Relaxed crystal structures

CsTi3Te3 (P63/m), relaxed in r2SCAN:
{"group": "P6_3/m", "cell": {"a": 10.373, "c": 4.829}, "sites": [["Cs", "2d", "2/3", "1/3", 0.25], ["Ti", "6h", 0.1749, 0.1486, 0.25], ["Te", "6h", 0.0512, 0.3392, 0.25]]}

Ti5SnTe3 (Cm), relaxed in PBEsol:
{"group": "Im", "cell": {"a": 10.18, "b": 3.591, "c": 10.154, "beta": 89.69}, "sites": [["Ti", "2a", 0, 0, 0], ["Ti", "2a", 0.3154, 0, 0.3767], ["Ti", "2a", 0.6251, 0, 0.3116], ["Ti", "2a", 0.6887, 0, 0.6217], ["Ti", "2a", 0.3729, 0, 0.6862], ["Sn", "2a", 0.0575, 0, 0.2879], ["Te", "2a", 0.7175, 0, 0.0559], ["Te", "2a", 0.9442, 0, 0.7171], ["Te", "2a", 0.2847, 0, 0.9417]]}

ScTi9Te12 (C2/m), relaxed in PBEsol:
{"group": "I2/m", "cell": {"a": 6.858, "b": 11.333, "c": 12.969, "beta": 90.95}, "sites": [["Sc", "2a", 0, 0, 0], ["Ti", "2c", 0.5, 0.5, 0], ["Ti", "4h", 0, 0.3304, 0.5], ["Ti", "4i", 0.0619, 0, 0.2464], ["Ti", "8j", 0.04, 0.3436, 0.2498], ["Te", "4i", 0.3289, 0, 0.8662], ["Te", "8j", 0.3341, 0.3354, 0.8608], ["Te", "4i", 0.3431, 0, 0.3948], ["Te", "8j", 0.334, 0.3178, 0.3869]]}

Ti5NbTe8 (Pm), relaxed in PBEsol:
{"group": "Pm", "cell": {"a": 6.932, "b": 3.702, "c": 12.519, "beta": 90.76}, "sites": [["Ti", "1a", 0, 0, 0], ["Ti", "1b", 0.4953, 0.5, 0.5011], ["Nb", "1a", 0.9435, 0, 0.2482], ["Ti", "1a", 0.0454, 0, 0.7512], ["Ti", "1b", 0.4508, 0.5, 0.7476], ["Ti", "1b", 0.5641, 0.5, 0.2491], ["Te", "1a", 0.3257, 0, 0.3613], ["Te", "1a", 0.6765, 0, 0.6354], ["Te", "1b", 0.8207, 0.5, 0.8645], ["Te", "1b", 0.1823, 0.5, 0.1348], ["Te", "1a", 0.3393, 0, 0.8932], ["Te", "1a", 0.6515, 0, 0.099], ["Te", "1b", 0.8433, 0.5, 0.4003], ["Te", "1b", 0.1558, 0.5, 0.6051]]}
